Relaxed surfaces of TiSiS (P4/nmm)

Miller indices refer to the conventional cell with roughly a = 3.4 Å, c = 7.6 Å. A slab's termination, or an adsorbate's site, needn't be the most stable one. Unless it was free, the lattice is the bulk crystal's, which may come from another functional.

A (001) slab (4 S, 4 Si and 4 Ti atoms), relaxed in r2SCAN+rVV10:
12
Lattice="3.4084 0 0 0 3.4084 0 0 0 28.1045" pbc="T T F"
S 2.556 2.556 7.273
Ti 0.852 0.852 8.205
Si 2.556 0.852 10.237
Si 0.852 2.556 10.237
Ti 2.556 2.556 12.297
S 0.852 0.852 13.125
S 2.556 2.556 14.979
Ti 0.852 0.852 15.808
Si 2.556 0.852 17.868
Si 0.852 2.556 17.868
Ti 2.556 2.556 19.9
S 0.852 0.852 20.832

A (111) slab (10 S, 10 Si and 10 Ti atoms), relaxed in r2SCAN+rVV10:
30
Lattice="4.8201 0 0 2.4101 7.9997 0 0 0 24.9515" pbc="T T F"
S 2.41 2.281 7.488
Ti 4.82 1.597 7.711
Si 3.616 7.259 7.759
Si 6.024 7.259 7.759
S 4.82 4.151 8.094
Ti 2.41 4.847 8.498
Ti 2.41 0.878 9.704
S 4.82 1.662 10.016
Si 3.616 6.551 10.108
Si 6.024 6.551 10.108
S 2.41 3.42 10.464
Ti 4.82 4.201 10.695
Ti 4.82 0.126 11.972
S 2.41 0.941 12.191
Si 3.618 5.821 12.476
Si 6.023 5.821 12.476
S 4.82 2.702 12.76
Ti 2.41 3.517 12.979
Ti 4.82 7.442 14.257
S 4.82 0.223 14.488
Si 3.616 5.092 14.844
Si 6.024 5.092 14.844
S 2.41 1.981 14.935
Ti 4.82 2.766 15.248
Ti 2.41 6.796 16.454
S 4.82 7.492 16.858
Ti 2.41 2.046 17.241
Si 3.616 4.384 17.193
Si 6.024 4.384 17.193
S 4.82 1.363 17.463

A (212) slab (16 S, 16 Si and 16 Ti atoms), relaxed in r2SCAN+rVV10:
48
Lattice="7.6213 0 0 1.5243 8.2147 0 0 0 26.0027" pbc="T T F"
S 8.062 6.847 7.356
Si 7.33 2.035 7.494
Ti 2.504 7.825 8.106
Si 1.909 2.122 8.351
Ti 8.155 4.501 8.492
S 4.92 7.464 8.624
S 2.765 5.355 8.732
Si 4.183 2.404 8.934
Ti 5.699 0.22 9.171
Si 6.471 2.757 9.647
Ti 4.903 4.982 9.855
S 7.208 5.975 10.178
S 1.854 7.976 10.295
Si 1.138 2.973 10.501
Ti 2.672 0.767 10.602
Si 3.447 3.228 11.16
Ti 1.907 5.474 11.185
S 4.952 0.298 11.582
S 4.184 6.512 11.601
Si 5.714 3.546 11.91
Ti 7.23 1.38 12.013
Ti 6.481 6.02 12.616
Si 7.996 3.837 12.658
S 1.915 0.851 12.992
S 8.755 7.068 13.011
Si 2.674 4.083 13.345
Ti 4.189 1.899 13.387
Ti 3.44 6.539 13.99
Si 4.956 4.373 14.093
S 6.486 1.408 14.401
S 5.717 7.621 14.42
Ti 1.142 2.446 14.817
Si 7.223 4.691 14.843
Ti 7.998 7.152 15.401
Si 1.911 4.946 15.501
S 2.719 8.158 15.708
S 3.462 1.945 15.825
Ti 5.766 2.937 16.147
Si 4.199 5.163 16.356
Ti 4.97 7.699 16.832
Si 6.487 5.516 17.069
S 7.904 2.565 17.27
S 5.75 0.456 17.378
Ti 2.515 3.419 17.511
Si 1.14 5.797 17.652
Ti 0.544 0.094 17.897
Si 3.34 5.884 18.508
S 2.607 1.072 18.647

A (113) slab (12 S, 12 Si and 12 Ti atoms), relaxed in r2SCAN+rVV10:
36
Lattice="4.8201 0 0 2.4101 10.5101 0 0 0 25.6705" pbc="T T F"
S 4.82 2.524 7.446
Ti 2.41 3.118 8.095
Si 3.615 5.548 8.35
Si 6.025 5.548 8.35
S 2.41 0.927 9.079
Ti 2.41 7.637 9.275
S 4.82 8.279 9.386
Ti 4.82 1.598 9.668
Si 1.208 3.935 10.204
Si 3.612 3.935 10.204
S 2.41 9.831 10.703
Ti 4.82 6.168 10.833
S 2.41 6.746 11.403
Ti 4.82 10.41 11.361
Si 1.206 2.236 11.97
Si 3.614 2.236 11.97
S 4.82 8.164 12.527
Ti 2.41 4.523 12.561
S 4.82 5.129 13.143
Ti 2.41 8.77 13.109
Si 1.204 0.546 13.7
Si 3.616 0.546 13.7
Ti 4.82 2.883 14.309
S 2.41 6.547 14.268
Ti 4.82 7.125 14.837
S 2.41 3.462 14.968
Si 3.612 9.358 15.466
Si 6.028 9.358 15.466
Ti 2.41 1.185 16.002
S 4.82 5.014 16.284
Ti 2.41 5.656 16.396
S 4.82 1.856 16.591
Si 3.615 7.745 17.321
Si 6.025 7.745 17.321
Ti 2.41 10.175 17.576
S 2.41 0.259 18.224

A (313) slab (22 S, 22 Si and 22 Ti atoms), relaxed in r2SCAN+rVV10:
66
Lattice="8.3549 0 0 -1.3904 10.6881 0 0 0 26.3384" pbc="T T F"
S 0.17 9.304 7.376
Si 5.014 9.465 7.52
S 0.173 6.009 8.323
Ti 0.211 0.356 8.351
Si 5.04 6.065 8.497
Ti 2.466 9.68 8.561
Si 5.931 0.789 8.657
Ti 7.159 7.947 9.005
S 2.593 0.981 9.067
S 0.139 2.706 9.197
Si 5.243 2.862 9.532
Ti 2.448 6.373 9.525
Si 4.486 8.169 9.516
Ti 7.106 4.749 9.97
S 1.154 8.336 10.121
S -1.214 10.098 10.435
Ti 2.566 2.981 10.475
Si 4.473 4.924 10.528
Si 3.845 10.28 10.663
Ti 7.127 1.473 11.016
S 1.169 5 11.065
S 7.136 6.891 11.297
Ti 1.239 10.502 11.395
Si 4.565 1.703 11.617
Si 3.81 7.005 11.648
Ti 5.676 8.864 11.996
S 1.198 1.782 12.078
S 7.171 3.663 12.286
Ti 1.236 7.218 12.397
Si 3.841 3.764 12.653
Si 3.122 9.093 12.679
Ti 5.709 5.633 12.937
S -0.2 9.2 13.06
S 7.176 0.403 13.278
Ti 1.268 3.97 13.402
Si 3.855 0.51 13.659
Si 3.136 5.838 13.686
Ti 5.741 2.385 13.941
S -0.195 5.94 14.052
Ti 1.3 0.738 14.342
S 5.779 7.82 14.26
Si 3.166 2.598 14.69
Si 2.412 7.9 14.722
Ti 4.347 9.789 14.944
S -0.16 2.712 15.041
S 5.807 4.602 15.273
Ti -0.15 8.13 15.323
Si 1.741 10.011 15.675
Si 2.504 4.679 15.811
Ti 4.41 6.622 15.863
S 6.801 10.193 15.903
S 5.823 1.267 16.218
Ti -0.129 4.854 16.368
Si 2.49 1.433 16.822
Ti 4.529 3.23 16.814
Si 1.734 6.741 16.806
S 6.838 6.897 17.142
Ti -0.182 1.655 17.334
S 4.384 8.622 17.271
Si 1.046 8.814 17.681
Si 1.937 3.538 17.841
Ti 3.12 10.611 17.778
S 6.804 3.594 18.015
Ti 6.765 9.246 17.987
Si 1.963 0.138 18.818
S 6.807 0.299 18.962

A (211) slab (14 S, 14 Si and 14 Ti atoms), relaxed in r2SCAN+rVV10:
42
Lattice="7.6213 0 0 -3.0485 7.7788 0 0 0 24.7784" pbc="T T F"
S 3.516 5.658 7.284
Si 4.919 1.002 7.446
Ti 3.629 3.228 8.099
Si 7.211 0.973 8.158
Ti -2.063 6.447 8.245
S 5.83 3.939 8.487
S 0.328 5.95 8.726
Si 1.877 1.21 8.802
Ti 2.604 6.878 9.369
Ti 0.346 3.353 9.509
Si 4.191 1.272 9.704
S 2.644 4.283 9.987
S 4.92 6.219 10.448
Si 6.478 1.418 10.47
Ti 4.956 3.616 10.908
Ti -0.375 7.174 10.894
Si 1.147 1.562 11.226
S -0.387 4.565 11.491
S 1.907 6.527 11.78
Si 3.423 1.713 12.011
Ti 1.934 3.868 12.347
Ti 4.163 7.495 12.431
Si 5.722 1.871 12.767
S 4.19 4.836 12.998
S -1.138 6.798 13.287
Si 0.377 2.022 13.552
Ti -1.15 4.189 13.884
Ti 1.141 7.747 13.87
Si 2.668 2.167 14.308
S 1.177 5.144 14.331
S 3.453 7.08 14.791
Si 4.955 2.312 15.074
Ti 1.178 0.231 15.27
Ti 3.493 4.485 15.41
Si -0.353 2.374 15.976
S -1.852 5.413 16.052
S 0.267 7.424 16.292
Ti 0.538 4.916 16.533
Si 1.935 2.612 16.621
Ti 5.517 0.356 16.679
Si 4.226 2.582 17.333
S 2.581 5.705 17.495

A (212) slab (16 S, 16 Si and 16 Ti atoms), relaxed in r2SCAN+rVV10 with the first 18 atoms held:
48
Lattice="7.6213 0 0 1.5243 8.2147 0 0 0 25.6797" pbc="T T F"
Ti 4.954 4.879 11.197
Si 6.478 2.687 11.253
S 7.24 5.935 11.596
S 1.905 7.937 11.617
Ti 2.667 0.777 12.016
Si 1.143 2.97 11.96
Ti 1.905 5.445 12.613
Si 3.43 3.253 12.668
S 4.954 0.288 13.032
S 4.192 6.5 13.012
Ti 7.24 1.343 13.431
Si 5.716 3.535 13.376
Ti 6.478 6.01 14.028
Si 8.002 3.818 14.084
S 1.905 0.853 14.448
S 8.765 7.066 14.427
Ti 4.192 1.909 14.847
Si 2.667 4.101 14.791
S 2.438 3.112 6.523
S 3.526 6.347 7.393
Si 2.705 1.334 7.654
Ti 5.596 7.234 8.13
Si 4.988 1.53 8.367
Ti 3.53 3.863 8.467
S 7.991 6.882 8.647
S 5.793 4.778 8.734
Si 7.246 1.839 8.998
Ti 2.638 7.87 9.206
Si 1.895 2.165 9.773
Ti 7.949 4.384 9.854
S 2.641 5.388 10.173
S 4.916 7.38 10.313
Si 4.208 2.381 10.51
Ti 5.724 0.193 10.626
Ti 3.42 6.593 15.382
Si 4.941 4.435 15.506
S 5.757 7.633 15.737
S 6.48 1.439 16.02
Ti 1.214 2.4 16.21
Si 7.258 4.655 16.318
Ti 8.03 7.073 16.681
Si 1.901 4.928 17.012
S 3.449 1.994 17.462
Ti 5.588 3.134 17.52
S 2.534 8.037 17.47
Si 4.146 5.274 17.667
Ti 4.821 7.724 17.818
Si 6.397 5.574 18.432
